Relaxed structures: Fm-3m MgO(100) on P-3m1 La2O2Se(01-11)

8 cells of MgO(100) on 2 of La2O2Se(01-11), with [001] along [2-1-10]; the film is strained by −2.6% and −4.7% in the plane and +2.4% along its normal. The learned potential PET-MAD placed the film on the substrate, for up to three pairs of terminations. DFT then relaxed up to 6 Å on each side of the interface, with the rest of the substrate held and the rest of the film rigid, and the same atoms of each slab alone.

The interface (24 La, 72 Mg, 96 O and 12 Se atoms), relaxed in r2SCAN+rVV10:
204
Lattice="4.074 0 0 0 15.9508 0 0 0 50.4" pbc="T T F"
O 4.071 3.3 6.798
O 2.034 11.276 6.798
La 2.031 2.239 7.322
Se 2.035 7.755 7.283
La 4.068 10.214 7.322
Se 4.072 15.73 7.283
La 4.072 5.404 7.708
La 2.035 13.379 7.708
O 2.037 4.385 8.476
O 4.074 12.36 8.476
O 2.035 1.717 9.666
O 4.072 9.692 9.666
La 4.07 0.635 10.419
La 2.033 8.611 10.419
Se 4.072 6.25 10.613
Se 2.035 14.226 10.613
La 2.036 3.863 10.781
La 4.073 11.839 10.781
O 0 2.789 11.504
O 2.037 10.765 11.504
O 0 0.161 12.831
O 2.037 8.137 12.831
La 0 7.051 13.606
La 2.037 15.027 13.606
Se 2.037 4.683 13.749
Se 0 12.658 13.749
La 0 2.314 13.892
La 2.037 10.289 13.892
O 2.037 1.228 14.668
O 0 9.204 14.668
O 0 6.576 15.995
O 2.037 14.551 15.995
La 2.037 5.49 16.771
La 0 13.466 16.771
Se 0 3.122 16.914
Se 2.037 11.097 16.914
La 2.037 0.753 17.057
La 0 8.728 17.057
O 2.037 7.643 17.832
O 0 15.618 17.832
O 4.072 12.966 19.137
O 2.035 5.013 19.169
La 4.073 3.892 19.924
La 2.036 11.89 19.89
Se 2.035 1.543 20.076
Se 4.072 9.5 20.089
La 4.072 15.123 20.225
La 2.035 7.13 20.267
O 2.035 14.043 20.941
O 4.072 6.028 21.052
O 2.034 11.325 22.233
O 4.071 3.352 22.269
La 4.071 10.356 23
La 2.033 2.26 23.074
La 2.034 13.537 23.331
Se 4.071 15.93 23.309
La 4.071 5.442 23.379
Se 2.034 7.926 23.373
O 4.071 12.52 23.844
O 2.033 4.366 24.006
O 2.031 1.868 25.994
O 2.031 13.786 26.015
Mg 2.032 3.944 26.073
Mg 4.068 13.773 26.231
O 4.069 3.894 26.337
Mg 2.031 7.854 26.256
Mg 2.031 15.812 26.338
Mg 4.068 1.854 26.365
O 2.031 9.852 26.45
O 2.031 5.886 26.524
O 4.068 7.85 26.496
Mg 2.031 11.815 26.538
O 4.068 15.781 26.506
Mg 4.068 9.82 26.621
O 4.068 11.806 26.586
Mg 4.068 5.882 26.662
O 4.068 1.856 28.519
Mg 4.068 15.803 28.537
Mg 2.031 1.868 28.628
O 2.031 3.829 28.622
Mg 4.068 3.838 28.552
Mg 2.031 5.839 28.627
O 2.031 11.849 28.641
Mg 4.068 11.844 28.644
O 4.068 13.824 28.625
O 2.031 15.82 28.554
O 4.068 5.831 28.669
O 2.031 7.841 28.689
Mg 4.068 7.837 28.65
Mg 2.031 9.816 28.661
O 4.068 9.837 28.677
Mg 2.031 13.837 28.689
O 2.031 1.846 30.755
Mg 4.068 1.857 30.773
Mg 2.031 3.849 30.758
O 4.068 3.831 30.779
O 2.031 5.833 30.796
Mg 4.068 5.831 30.788
Mg 2.031 7.829 30.786
O 4.068 7.833 30.806
O 2.031 9.839 30.799
Mg 4.068 9.827 30.798
Mg 2.031 11.824 30.796
O 4.068 11.835 30.794
O 2.031 13.83 30.782
Mg 4.068 13.828 30.783
Mg 2.031 15.82 30.774
O 4.068 15.82 30.763
Mg 2.031 1.855 32.936
O 4.068 1.855 32.936
O 2.031 3.849 32.936
Mg 4.068 3.849 32.936
Mg 2.031 5.843 32.936
O 4.068 5.843 32.936
O 2.031 7.836 32.936
Mg 4.068 7.836 32.936
Mg 2.031 9.83 32.936
O 4.068 9.83 32.936
O 2.031 11.824 32.936
Mg 4.068 11.824 32.936
Mg 2.031 13.818 32.936
O 4.068 13.818 32.936
O 2.031 15.812 32.936
Mg 4.068 15.812 32.936
O 2.031 1.855 35.078
Mg 4.068 1.855 35.078
Mg 2.031 3.849 35.078
O 4.068 3.849 35.078
O 2.031 5.843 35.078
Mg 4.068 5.843 35.078
Mg 2.031 7.836 35.078
O 4.068 7.836 35.078
O 2.031 9.83 35.078
Mg 4.068 9.83 35.078
Mg 2.031 11.824 35.078
O 4.068 11.824 35.078
O 2.031 13.818 35.078
Mg 4.068 13.818 35.078
Mg 2.031 15.812 35.078
O 4.068 15.812 35.078
Mg 2.031 1.855 37.22
O 4.068 1.855 37.22
O 2.031 3.849 37.22
Mg 4.068 3.849 37.22
Mg 2.031 5.843 37.22
O 4.068 5.843 37.22
O 2.031 7.836 37.22
Mg 4.068 7.836 37.22
Mg 2.031 9.83 37.22
O 4.068 9.83 37.22
O 2.031 11.824 37.22
Mg 4.068 11.824 37.22
Mg 2.031 13.818 37.22
O 4.068 13.818 37.22
O 2.031 15.812 37.22
Mg 4.068 15.812 37.22
O 2.03 1.854 39.345
O 4.067 3.847 39.345
O 2.03 5.841 39.345
O 4.067 7.835 39.345
O 2.03 9.829 39.345
O 4.067 11.823 39.345
O 2.03 13.817 39.345
O 4.067 15.81 39.345
Mg 4.067 1.853 39.366
Mg 2.03 3.847 39.366
Mg 4.067 5.841 39.366
Mg 2.03 7.835 39.366
Mg 4.067 9.829 39.366
Mg 2.03 11.823 39.366
Mg 4.067 13.816 39.366
Mg 2.03 15.81 39.366
Mg 2.03 1.852 41.502
O 4.066 1.852 41.483
O 2.029 3.846 41.483
Mg 4.067 3.846 41.502
Mg 2.03 5.84 41.502
O 4.066 5.84 41.483
O 2.029 7.834 41.483
Mg 4.067 7.834 41.502
Mg 2.03 9.827 41.502
O 4.066 9.828 41.483
O 2.029 11.822 41.483
Mg 4.067 11.821 41.502
Mg 2.03 13.815 41.502
O 4.066 13.815 41.483
O 2.029 15.809 41.483
Mg 4.067 15.809 41.502
O 2.03 1.852 43.647
Mg 4.067 1.851 43.638
Mg 2.03 3.845 43.638
O 4.067 3.845 43.647
O 2.03 5.839 43.647
Mg 4.067 5.839 43.638
Mg 2.03 7.833 43.638
O 4.067 7.833 43.647
O 2.03 9.827 43.647
Mg 4.067 9.827 43.638
Mg 2.03 11.82 43.638
O 4.067 11.821 43.647
O 2.03 13.815 43.647
Mg 4.067 13.814 43.638
Mg 2.03 15.808 43.638
O 4.067 15.808 43.647

The strained slab of Fm-3m MgO(100) alone (72 Mg and 72 O atoms), relaxed in r2SCAN+rVV10:
144
Lattice="4.074 0 0 0 15.9508 0 0 0 30.24" pbc="T T F"
O 2.027 1.818 6.503
Mg 4.064 1.818 6.539
Mg 2.027 3.812 6.539
O 4.064 3.812 6.503
O 2.027 5.806 6.503
Mg 4.064 5.806 6.539
Mg 2.027 7.8 6.539
O 4.064 7.8 6.503
O 2.027 9.794 6.503
Mg 4.064 9.794 6.539
Mg 2.027 11.787 6.539
O 4.064 11.787 6.503
O 2.027 13.781 6.503
Mg 4.064 13.781 6.539
Mg 2.027 15.775 6.539
O 4.064 15.775 6.503
Mg 2.027 1.818 8.673
O 4.064 1.818 8.679
O 2.027 3.812 8.679
Mg 4.064 3.812 8.673
Mg 2.027 5.806 8.673
O 4.064 5.806 8.679
O 2.027 7.8 8.679
Mg 4.064 7.8 8.673
Mg 2.027 9.794 8.673
O 4.064 9.794 8.679
O 2.027 11.787 8.679
Mg 4.064 11.787 8.673
Mg 2.027 13.781 8.673
O 4.064 13.781 8.679
O 2.027 15.775 8.679
Mg 4.064 15.775 8.673
O 2.027 1.818 10.828
Mg 4.064 1.818 10.827
Mg 2.027 3.812 10.827
O 4.064 3.812 10.828
O 2.027 5.806 10.828
Mg 4.064 5.806 10.827
Mg 2.027 7.8 10.827
O 4.064 7.8 10.828
O 2.027 9.794 10.828
Mg 4.064 9.794 10.827
Mg 2.027 11.788 10.827
O 4.064 11.788 10.828
O 2.027 13.781 10.828
Mg 4.064 13.782 10.827
Mg 2.027 15.775 10.827
O 4.064 15.775 10.828
Mg 2.027 1.819 12.978
O 4.064 1.819 12.978
O 2.027 3.812 12.978
Mg 4.064 3.812 12.978
Mg 2.027 5.806 12.978
O 4.064 5.806 12.978
O 2.027 7.8 12.978
Mg 4.064 7.8 12.978
Mg 2.027 9.794 12.978
O 4.064 9.794 12.978
O 2.027 11.788 12.978
Mg 4.064 11.788 12.978
Mg 2.027 13.782 12.978
O 4.064 13.782 12.978
O 2.027 15.776 12.978
Mg 4.064 15.776 12.978
O 2.027 1.819 15.12
Mg 4.064 1.819 15.12
Mg 2.027 3.812 15.12
O 4.064 3.812 15.12
O 2.027 5.806 15.12
Mg 4.064 5.806 15.12
Mg 2.027 7.8 15.12
O 4.064 7.8 15.12
O 2.027 9.794 15.12
Mg 4.064 9.794 15.12
Mg 2.027 11.788 15.12
O 4.064 11.788 15.12
O 2.027 13.782 15.12
Mg 4.064 13.782 15.12
Mg 2.027 15.776 15.12
O 4.064 15.776 15.12
Mg 2.027 1.819 17.262
O 4.064 1.819 17.262
O 2.027 3.812 17.262
Mg 4.064 3.812 17.262
Mg 2.027 5.806 17.262
O 4.064 5.806 17.262
O 2.027 7.8 17.262
Mg 4.064 7.8 17.262
Mg 2.027 9.794 17.262
O 4.064 9.794 17.262
O 2.027 11.788 17.262
Mg 4.064 11.788 17.262
Mg 2.027 13.782 17.262
O 4.064 13.782 17.262
O 2.027 15.776 17.262
Mg 4.064 15.776 17.262
O 2.026 1.817 19.387
Mg 4.064 1.817 19.408
Mg 2.027 3.811 19.408
O 4.063 3.811 19.387
O 2.026 5.805 19.387
Mg 4.064 5.805 19.408
Mg 2.027 7.799 19.408
O 4.063 7.799 19.387
O 2.026 9.793 19.387
Mg 4.064 9.793 19.408
Mg 2.027 11.786 19.408
O 4.063 11.787 19.387
O 2.026 13.78 19.387
Mg 4.064 13.78 19.408
Mg 2.027 15.774 19.408
O 4.063 15.774 19.387
Mg 2.026 1.816 21.545
O 4.063 1.816 21.525
O 2.026 3.81 21.525
Mg 4.063 3.81 21.545
Mg 2.026 5.804 21.545
O 4.063 5.804 21.525
O 2.026 7.798 21.525
Mg 4.063 7.797 21.545
Mg 2.026 9.791 21.545
O 4.063 9.792 21.525
O 2.026 11.785 21.525
Mg 4.063 11.785 21.545
Mg 2.026 13.779 21.545
O 4.063 13.779 21.525
O 2.026 15.773 21.525
Mg 4.063 15.773 21.545
O 2.026 1.815 23.689
Mg 4.063 1.815 23.68
Mg 2.026 3.809 23.68
O 4.063 3.809 23.689
O 2.026 5.803 23.689
Mg 4.063 5.803 23.68
Mg 2.026 7.797 23.68
O 4.063 7.797 23.689
O 2.026 9.791 23.689
Mg 4.063 9.79 23.68
Mg 2.026 11.784 23.68
O 4.063 11.784 23.689
O 2.026 13.778 23.689
Mg 4.063 13.778 23.68
Mg 2.026 15.772 23.68
O 4.063 15.772 23.689
